Relaxed structures: Fm-3m ThO2(111) on P-3m1 La2O3(0001)

1 cell of ThO2(111) on 1 of La2O3(0001), with [1-10] along [11-20]; the film is strained by −0.7% and −0.7% in the plane and +0.9% along its normal. The learned potential PET-MAD placed the film on the substrate, for up to three pairs of terminations. DFT then relaxed up to 6 Å on each side of the interface, with the rest of the substrate held and the rest of the film rigid, and the same atoms of each slab alone.

The interface (6 La, 21 O and 6 Th atoms), relaxed in r2SCAN+rVV10:
33
Lattice="3.9241 0 0 -1.9621 3.3984 0 0 0 50.4" pbc="T T F"
O -0.001 2.262 7.231
La 1.959 1.127 7.859
O 0.003 0.007 9.394
La -0.003 2.263 10.889
O 1.964 1.134 11.562
O 0 2.266 13.328
La 1.962 1.133 13.986
O 0 0 15.476
La 0 2.266 16.967
O 1.962 1.133 17.625
O 0 2.265 19.405
La 1.961 1.132 20.064
O 0.001 0.001 21.556
La -0.001 2.262 23.045
O 1.961 1.13 23.739
O -0.002 2.262 25.435
Th 1.961 1.129 26.221
O 1.96 3.394 27.039
O 1.96 1.129 28.648
Th 1.96 3.393 29.466
O -0.003 2.261 30.283
O 1.959 3.393 31.896
Th -0.003 2.261 32.716
O 1.959 1.128 33.537
O -0.003 2.261 35.151
Th 1.959 1.128 35.971
O 1.959 3.393 36.792
O 1.959 1.128 38.406
Th 1.957 3.393 39.236
O -0.003 2.26 40.065
O 1.958 3.396 41.578
Th -0.005 2.26 42.429
O 1.955 1.129 43.184

The strained slab of Fm-3m ThO2(111) alone (12 O and 6 Th atoms), relaxed in r2SCAN+rVV10:
18
Lattice="3.9241 0 0 -1.9621 3.3984 0 0 0 30.72" pbc="T T F"
O -0.008 2.254 6.486
Th 1.954 1.121 7.26
O 1.954 3.387 8.092
O 1.953 1.121 9.645
Th 1.953 3.387 10.478
O -0.009 2.254 11.298
O 1.953 3.386 12.913
Th -0.01 2.254 13.734
O 1.952 1.121 14.554
O -0.01 2.254 16.168
Th 1.953 1.121 16.989
O 1.953 3.386 17.809
O 1.952 1.121 19.423
Th 1.951 3.386 20.253
O -0.009 2.253 21.082
O 1.952 3.389 22.595
Th -0.012 2.253 23.447
O 1.948 1.122 24.201
